Relaxed structures: F-43m ZnSe(110) on I4/mmm La2O2Te(101)

5 cells of ZnSe(110) on 4 of La2O2Te(101), with [1-12] along [1-1-1]; the film is strained by +3.5% and −3.3% in the plane and −0.1% along its normal. The learned potential PET-MAD placed the film on the substrate, for up to three pairs of terminations. DFT then relaxed up to 6 Å on each side of the interface, with the rest of the substrate held and the rest of the film rigid, and the same atoms of each slab alone.

The strained slab of F-43m ZnSe(110) alone (50 Se and 50 Zn atoms), relaxed in r2SCAN+rVV10:
100
Lattice="2.0565 6.8511 0 -14.3955 6.8511 0 0 0 32" pbc="T T F"
Se -3.483 1.986 6.886
Se 0.219 3.356 6.885
Se -8.829 6.098 6.887
Se -5.128 7.466 6.887
Se -10.474 11.578 6.888
Zn -1.239 1.6 7.529
Zn -6.585 5.709 7.529
Zn -2.884 7.08 7.53
Zn -11.932 9.821 7.529
Zn -8.23 11.192 7.531
Zn -3.815 3.233 8.947
Zn -0.113 4.603 8.947
Zn -9.161 7.344 8.949
Zn -5.46 8.714 8.948
Zn -10.807 12.825 8.948
Se -6.135 3.922 9.052
Se -2.434 5.292 9.052
Se 1.268 6.664 9.052
Se -11.482 8.033 9.051
Se -7.781 9.403 9.052
Zn -1.134 1.206 11.046
Se -3.461 1.889 11.002
Se 0.24 3.259 11.003
Zn -6.481 5.316 11.046
Se -8.808 5.998 11.004
Zn -2.779 6.688 11.046
Se -5.107 7.369 11.003
Zn -11.828 9.427 11.045
Zn -8.127 10.798 11.046
Se -10.454 11.48 11.003
Zn -3.809 3.246 13.011
Se -6.131 3.925 13.011
Zn -0.107 4.616 13.011
Se -2.429 5.295 13.011
Se 1.272 6.665 13.011
Zn -9.156 7.357 13.011
Se -11.478 8.036 13.011
Zn -5.454 8.727 13.011
Se -7.776 9.406 13.011
Zn -10.801 12.838 13.011
Zn -1.136 1.191 15.005
Se -3.458 1.87 15.004
Se 0.244 3.24 15.004
Zn -6.483 5.301 15.005
Se -8.805 5.98 15.004
Zn -2.781 6.672 15.005
Se -5.103 7.351 15.004
Zn -11.83 9.412 15.005
Zn -8.128 10.782 15.005
Se -10.45 11.461 15.004
Zn -3.809 3.246 16.998
Se -6.131 3.925 16.998
Zn -0.107 4.616 16.998
Se -2.429 5.295 16.998
Se 1.272 6.665 16.998
Zn -9.156 7.357 16.998
Se -11.478 8.036 16.998
Zn -5.454 8.727 16.998
Se -7.776 9.406 16.998
Zn -10.801 12.838 16.998
Zn -1.136 1.191 18.992
Se -3.458 1.87 18.992
Se 0.244 3.24 18.992
Zn -6.483 5.301 18.992
Se -8.805 5.98 18.992
Zn -2.781 6.672 18.992
Se -5.103 7.351 18.992
Zn -11.83 9.412 18.992
Zn -8.128 10.782 18.992
Se -10.45 11.461 18.992
Zn -3.806 3.258 20.957
Se -6.133 3.94 20.999
Zn -0.105 4.628 20.957
Se -2.432 5.311 20.999
Se 1.27 6.681 20.999
Zn -9.153 7.369 20.957
Se -11.48 8.051 20.999
Zn -5.452 8.739 20.957
Se -7.779 9.421 20.999
Zn -10.799 12.849 20.957
Se -3.462 1.863 22.951
Se 0.24 3.234 22.951
Se -8.809 5.974 22.951
Se -5.107 7.344 22.951
Se -10.454 11.455 22.951
Zn -1.141 1.175 23.054
Zn -6.488 5.285 23.054
Zn -2.786 6.656 23.054
Zn -11.835 9.396 23.054
Zn -8.133 10.766 23.054
Zn -3.91 3.651 24.472
Zn -0.209 5.021 24.472
Zn -12.959 6.391 24.472
Zn -9.257 7.761 24.472
Zn -5.556 9.131 24.472
Se -6.155 4.038 25.115
Se -2.453 5.408 25.115
Se 1.249 6.779 25.115
Se -11.502 8.149 25.115
Se -7.8 9.519 25.115
